Relaxed structures: Fm-3m Al(111) on C2/m NbAs2(001)

12 cells of Al(111) on 5 of NbAs2(001), with [11-2] along [100]; the film is strained by +0.9% and −3.9% in the plane and +1.5% along its normal. The learned potential PET-MAD placed the film on the substrate, for up to three pairs of terminations. DFT then relaxed up to 6 Å on each side of the interface, with the rest of the substrate held and the rest of the film rigid, and the same atoms of each slab alone.

The interface (Al72As40Nb20), relaxed in r2SCAN+rVV10:
132
Lattice="0 9.3619 0 -8.5113 4.6809 0 0 0 40.32" pbc="T T F"
As -6.808 5.404 7.309
As -3.403 5.404 7.309
As -8.51 10.085 7.309
As -5.106 10.085 7.309
As -1.701 10.085 7.309
As -3.403 2.425 7.766
As -8.51 7.106 7.766
As -5.106 7.106 7.766
As -1.701 7.106 7.766
As -6.808 11.787 7.766
Nb -1.703 1.637 9.79
Nb -6.81 6.318 9.79
Nb -3.406 6.318 9.79
Nb -0.001 6.318 9.79
Nb -5.108 10.999 9.79
As -5.105 4.31 10.303
As -1.7 4.31 10.303
As -6.807 8.991 10.303
As -3.402 8.991 10.303
As -8.509 13.672 10.303
As -3.407 2.135 11.862
As -0.003 2.135 11.862
As -5.11 6.816 11.862
As -1.705 6.815 11.862
As -6.812 11.496 11.862
Nb -6.809 4.796 12.419
Nb -3.405 4.796 12.419
Nb 0 4.796 12.419
Nb -5.107 9.477 12.419
Nb -1.702 9.477 12.419
As -5.107 3.963 14.292
As -1.702 3.963 14.292
As -6.809 8.644 14.292
As -3.405 8.644 14.292
As 0 8.644 14.292
As -1.71 1.532 14.679
As -6.802 6.212 14.678
As -3.399 6.214 14.679
As -0.001 6.218 14.681
As -5.114 10.896 14.679
Nb -8.51 5.367 16.552
Nb -5.097 5.367 16.562
Nb -1.701 5.375 16.569
Nb -3.414 10.048 16.56
Nb -6.812 10.055 16.57
As -3.419 3.359 17.137
As -0.002 3.362 17.107
As -5.095 8.042 17.13
As -1.707 8.039 17.157
As -6.805 12.719 17.161
As -1.707 1.25 18.625
As -6.802 5.929 18.63
As -3.401 5.917 18.689
As -0.001 5.903 18.738
As -5.111 10.597 18.689
Nb -1.698 3.897 19.116
Nb -6.815 8.573 19.111
Nb -0.002 8.601 19.149
Nb -5.103 3.909 19.181
Nb -3.411 8.59 19.175
Al -0.009 2.571 20.974
Al -2.958 2.558 21.127
Al -5.572 7.23 21.115
Al -7.028 4.882 21.262
Al -1.497 9.563 21.255
Al -2.792 7.21 21.422
Al -5.73 11.891 21.427
Al -4.187 4.912 21.499
Al -0.002 7.212 21.479
Al -4.342 9.593 21.486
Al -1.408 4.889 21.601
Al -7.127 9.575 21.586
Al -1.42 1.817 23.515
Al -7.11 6.492 23.532
Al -4.297 6.514 23.723
Al -0.021 8.847 23.747
Al -4.248 11.197 23.704
Al -2.859 4.129 23.765
Al -0.016 4.116 23.775
Al -5.711 4.154 23.755
Al -1.444 6.523 23.78
Al -5.693 8.817 23.769
Al -2.843 8.839 23.755
Al -7.106 11.202 23.775
Al -0.044 1.099 26.069
Al -4.299 3.44 26.069
Al -1.462 3.439 26.069
Al -5.718 5.78 26.069
Al -2.881 5.78 26.069
Al -0.044 5.78 26.069
Al -7.136 8.12 26.069
Al -4.299 8.12 26.069
Al -1.462 8.12 26.069
Al -5.718 10.461 26.069
Al -2.881 10.461 26.069
Al -7.136 12.801 26.069
Al -2.881 2.659 28.4
Al -0.044 2.659 28.4
Al -7.136 5 28.4
Al -4.299 5 28.4
Al -1.462 5 28.4
Al -5.718 7.34 28.4
Al -2.881 7.34 28.4
Al -0.044 7.34 28.4
Al -7.136 9.681 28.4
Al -4.299 9.681 28.4
Al -1.462 9.681 28.4
Al -5.718 12.021 28.4
Al -1.461 1.908 30.725
Al -5.716 4.249 30.725
Al -2.879 4.249 30.725
Al -0.042 4.249 30.725
Al -7.135 6.589 30.725
Al -4.298 6.589 30.725
Al -1.461 6.589 30.725
Al -5.716 8.93 30.725
Al -2.879 8.93 30.725
Al -0.042 8.93 30.725
Al -7.135 11.27 30.725
Al -4.298 11.27 30.725
Al -0.046 1.139 33.068
Al -4.302 3.479 33.068
Al -1.464 3.479 33.068
Al -5.72 5.82 33.068
Al -2.883 5.82 33.068
Al -0.046 5.82 33.068
Al -7.139 8.16 33.068
Al -4.302 8.16 33.068
Al -1.464 8.16 33.068
Al -5.72 10.501 33.068
Al -2.883 10.501 33.068
Al -7.139 12.841 33.068

The strained slab of Fm-3m Al(111) alone (Al72), relaxed in r2SCAN+rVV10:
72
Lattice="0 9.3619 0 -8.5113 4.6809 0 0 0 25.6" pbc="T T F"
Al -2.848 2.558 6.966
Al -0.011 2.558 6.966
Al -7.104 4.898 6.966
Al -4.267 4.898 6.966
Al -1.43 4.898 6.966
Al -5.685 7.239 6.966
Al -2.848 7.239 6.966
Al -0.011 7.239 6.966
Al -7.104 9.579 6.966
Al -4.267 9.579 6.966
Al -1.43 9.579 6.966
Al -5.685 11.92 6.966
Al -1.427 1.795 9.31
Al -5.683 4.136 9.31
Al -2.845 4.136 9.31
Al -0.008 4.136 9.31
Al -7.101 6.476 9.31
Al -4.264 6.476 9.31
Al -1.427 6.476 9.31
Al -5.683 8.817 9.31
Al -2.845 8.817 9.31
Al -0.008 8.817 9.31
Al -7.101 11.157 9.31
Al -4.264 11.157 9.31
Al -0.011 1.051 11.635
Al -4.267 3.392 11.635
Al -1.43 3.392 11.635
Al -5.686 5.732 11.635
Al -2.848 5.732 11.635
Al -0.011 5.732 11.635
Al -7.104 8.073 11.635
Al -4.267 8.073 11.635
Al -1.43 8.073 11.635
Al -5.686 10.413 11.635
Al -2.848 10.413 11.635
Al -7.104 12.754 11.635
Al -2.848 2.612 13.966
Al -0.011 2.612 13.966
Al -7.104 4.952 13.966
Al -4.267 4.952 13.966
Al -1.43 4.952 13.966
Al -5.686 7.293 13.966
Al -2.848 7.293 13.966
Al -0.011 7.293 13.966
Al -7.104 9.633 13.966
Al -4.267 9.633 13.966
Al -1.43 9.633 13.966
Al -5.686 11.973 13.966
Al -1.428 1.861 16.291
Al -5.684 4.201 16.291
Al -2.847 4.201 16.291
Al -0.01 4.201 16.291
Al -7.103 6.541 16.291
Al -4.266 6.541 16.291
Al -1.428 6.541 16.291
Al -5.684 8.882 16.291
Al -2.847 8.882 16.291
Al -0.01 8.882 16.291
Al -7.103 11.222 16.291
Al -4.266 11.222 16.291
Al -0.014 1.091 18.634
Al -4.269 3.432 18.634
Al -1.432 3.432 18.634
Al -5.688 5.772 18.634
Al -2.851 5.772 18.634
Al -0.014 5.772 18.634
Al -7.106 8.113 18.634
Al -4.269 8.113 18.634
Al -1.432 8.113 18.634
Al -5.688 10.453 18.634
Al -2.851 10.453 18.634
Al -7.106 12.794 18.634

The interface (Al72As40Nb20), relaxed in r2SCAN+rVV10:
132
Lattice="0 9.3619 0 -8.5113 4.6809 0 0 0 40.32" pbc="T T F"
As -3.404 3.138 6.968
As 0.001 3.138 6.968
As -5.106 7.819 6.968
As -1.702 7.819 6.968
As -6.808 12.5 6.968
Nb -1.701 1.639 8.359
Nb -6.808 6.32 8.359
Nb -3.404 6.32 8.359
Nb -8.51 11.001 8.359
Nb -5.106 11.001 8.359
As -5.103 4.295 8.913
As -1.699 4.295 8.913
As -6.806 8.976 8.913
As -3.401 8.976 8.913
As -8.508 13.657 8.913
As -3.404 2.13 10.457
As 0 2.13 10.457
As -5.107 6.811 10.457
As -1.702 6.811 10.457
As -6.809 11.492 10.457
Nb -6.808 4.801 11.05
Nb -3.404 4.801 11.05
Nb -8.51 9.482 11.05
Nb -5.106 9.482 11.05
Nb -1.701 9.482 11.05
As -5.107 3.963 12.914
As -1.702 3.963 12.914
As -6.809 8.644 12.914
As -3.405 8.644 12.914
As 0 8.644 12.914
As -1.702 1.551 13.302
As -6.809 6.232 13.302
As -3.405 6.232 13.302
As 0 6.232 13.302
As -5.107 10.912 13.302
Nb -8.508 5.408 15.191
Nb -5.113 5.416 15.18
Nb -1.705 5.413 15.163
Nb -6.803 10.094 15.164
Nb -3.394 10.094 15.18
As -3.409 3.408 15.791
As -8.509 8.085 15.792
As -5.097 8.09 15.793
As -1.691 8.086 15.805
As -6.814 12.766 15.805
As -3.417 6.023 17.207
As -0.003 6.028 17.174
As -5.098 10.702 17.204
As -1.694 1.331 17.261
As -6.818 6.013 17.264
Nb -5.107 3.994 17.843
Nb -1.704 4.044 17.822
Nb -6.816 8.729 17.823
Nb -3.411 8.677 17.844
Nb -0.004 8.645 17.878
As -3.41 3.205 19.589
As -1.723 7.631 19.58
As -5.117 7.914 19.602
As -6.808 12.289 19.564
As -0.01 3.474 19.682
Al -7.101 4.538 21.595
Al -4.27 4.534 21.642
Al -1.45 4.513 21.649
Al -1.44 9.215 21.616
Al -0.017 2.109 21.748
Al -5.681 6.798 21.748
Al -0.015 6.833 21.718
Al -7.092 9.193 21.667
Al -4.273 9.209 21.675
Al -5.696 11.5 21.742
Al -2.861 2.119 21.75
Al -2.847 6.818 21.753
Al -5.722 3.792 24.008
Al -2.88 3.796 24.017
Al -0.027 3.796 24.001
Al -5.688 8.466 24.021
Al -2.849 8.462 24.02
Al -0.028 8.47 23.999
Al -1.438 1.432 24.106
Al -7.127 6.119 24.097
Al -4.297 6.125 24.097
Al -1.447 6.134 24.08
Al -7.119 10.813 24.084
Al -4.269 10.801 24.104
Al -0.048 0.68 26.407
Al -4.304 3.021 26.407
Al -1.467 3.021 26.407
Al -5.722 5.361 26.407
Al -2.885 5.361 26.407
Al -0.048 5.361 26.407
Al -7.141 7.701 26.407
Al -4.304 7.701 26.407
Al -1.467 7.702 26.407
Al -5.722 10.042 26.407
Al -2.885 10.042 26.407
Al -7.141 12.382 26.407
Al -2.885 2.24 28.737
Al -0.048 2.24 28.737
Al -7.141 4.581 28.737
Al -4.304 4.581 28.737
Al -1.467 4.581 28.737
Al -5.722 6.921 28.737
Al -2.885 6.921 28.737
Al -0.048 6.921 28.737
Al -7.141 9.262 28.737
Al -4.304 9.262 28.737
Al -1.467 9.262 28.737
Al -5.722 11.602 28.737
Al -1.465 1.489 31.062
Al -5.721 3.83 31.062
Al -2.884 3.83 31.062
Al -0.047 3.83 31.062
Al -7.139 6.17 31.062
Al -4.302 6.17 31.062
Al -1.465 6.17 31.062
Al -5.721 8.511 31.062
Al -2.884 8.511 31.062
Al -0.047 8.511 31.062
Al -7.139 10.851 31.062
Al -4.302 10.851 31.062
Al -0.051 0.72 33.405
Al -4.306 3.061 33.405
Al -1.469 3.061 33.405
Al -5.725 5.401 33.405
Al -2.888 5.401 33.405
Al -0.051 5.401 33.405
Al -7.143 7.742 33.405
Al -4.306 7.742 33.405
Al -1.469 7.742 33.405
Al -5.725 10.082 33.405
Al -2.888 10.082 33.405
Al -7.143 12.422 33.405

The interface (Al72As40Nb20), relaxed in r2SCAN+rVV10:
132
Lattice="0 9.3619 0 -8.5113 4.6809 0 0 0 38.4" pbc="T T F"
As -1.712 1.172 6.508
As -6.819 5.853 6.508
As -3.414 5.853 6.508
As -0.01 5.853 6.508
As -5.117 10.534 6.508
Nb -3.405 3.282 6.846
Nb 0 3.282 6.846
Nb -5.107 7.963 6.846
Nb -1.703 7.963 6.846
Nb -6.809 12.644 6.846
As -5.107 3.015 8.729
As -1.703 3.015 8.729
As -6.81 7.696 8.729
As -3.405 7.696 8.729
As -0.001 7.696 8.729
Nb -0.001 0.925 8.89
Nb -5.108 5.606 8.89
Nb -1.703 5.606 8.89
Nb -6.81 10.287 8.89
Nb -3.405 10.287 8.89
As -6.81 4.829 10.822
As -3.406 4.829 10.822
As -0.001 4.829 10.822
As -5.108 9.51 10.822
As -1.703 9.51 10.822
As -3.405 2.384 11.226
As 0 2.383 11.226
As -5.107 7.064 11.226
As -1.702 7.064 11.226
As -6.809 11.745 11.226
Nb -1.702 1.55 13.099
Nb -6.809 6.231 13.099
Nb -3.405 6.231 13.099
Nb 0 6.231 13.099
Nb -5.107 10.912 13.099
As -5.115 4.231 13.719
As -1.696 4.231 13.718
As -6.813 8.912 13.709
As -3.407 8.9 13.687
As -8.51 13.592 13.71
As -3.408 2.154 15.104
As -0.009 2.15 15.17
As -5.104 6.812 15.16
As -1.704 6.813 15.156
As -6.801 11.509 15.172
Nb -6.835 4.821 15.803
Nb -3.407 4.804 15.791
Nb -8.492 9.504 15.804
Nb -5.083 9.482 15.76
Nb -1.735 9.486 15.759
As -3.409 8.534 17.567
As -6.746 8.711 17.643
As -0.085 8.721 17.635
As -5.169 3.972 17.661
As -1.645 3.97 17.67
As -2.138 1.633 17.898
As -4.715 10.99 17.896
As -3.382 6.177 18.017
As -6.774 6.343 17.976
As -0.022 6.355 17.97
Al -0.62 4.047 20.227
Al -6.165 4.053 20.208
Al -4.868 6.431 20.157
Al -1.911 6.428 20.156
Al -3.401 8.737 20.171
Al -6.29 8.761 20.204
Al -0.507 8.767 20.188
Al -7.701 6.414 20.326
Al -7.606 11.093 20.308
Al -1.967 1.688 20.404
Al -3.391 4.042 20.4
Al -4.827 11.045 20.408
Al -3.382 7.159 22.542
Al -7.623 4.828 22.615
Al -4.804 4.851 22.616
Al -1.945 4.854 22.61
Al -6.228 7.175 22.602
Al -0.523 7.17 22.59
Al -7.643 9.512 22.62
Al -4.81 9.488 22.643
Al -1.962 9.489 22.643
Al -3.378 2.49 22.708
Al -0.545 2.504 22.689
Al -6.203 11.857 22.681
Al -0.516 0.894 24.985
Al -4.772 3.234 24.985
Al -1.935 3.234 24.985
Al -6.19 5.575 24.985
Al -3.353 5.575 24.985
Al -0.516 5.575 24.985
Al -7.609 7.915 24.985
Al -4.772 7.915 24.985
Al -1.935 7.915 24.985
Al -6.19 10.256 24.985
Al -3.353 10.256 24.985
Al -7.609 12.596 24.985
Al -1.935 1.674 27.316
Al -6.19 4.015 27.316
Al -3.353 4.014 27.316
Al -0.516 4.014 27.316
Al -7.609 6.355 27.316
Al -4.772 6.355 27.316
Al -1.935 6.355 27.316
Al -6.19 8.695 27.316
Al -3.353 8.695 27.316
Al -0.516 8.695 27.316
Al -7.609 11.036 27.316
Al -4.772 11.036 27.316
Al -3.355 2.425 29.641
Al -0.518 2.425 29.641
Al -7.61 4.766 29.641
Al -4.773 4.766 29.641
Al -1.936 4.766 29.641
Al -6.192 7.106 29.641
Al -3.355 7.106 29.641
Al -0.518 7.106 29.641
Al -7.61 9.447 29.641
Al -4.773 9.447 29.641
Al -1.936 9.447 29.641
Al -6.192 11.787 29.641
Al -0.514 0.854 31.984
Al -4.769 3.194 31.984
Al -1.932 3.194 31.984
Al -6.188 5.535 31.984
Al -3.351 5.535 31.984
Al -0.514 5.535 31.984
Al -7.606 7.875 31.984
Al -4.769 7.875 31.984
Al -1.932 7.875 31.984
Al -6.188 10.216 31.984
Al -3.351 10.216 31.984
Al -7.606 12.556 31.984
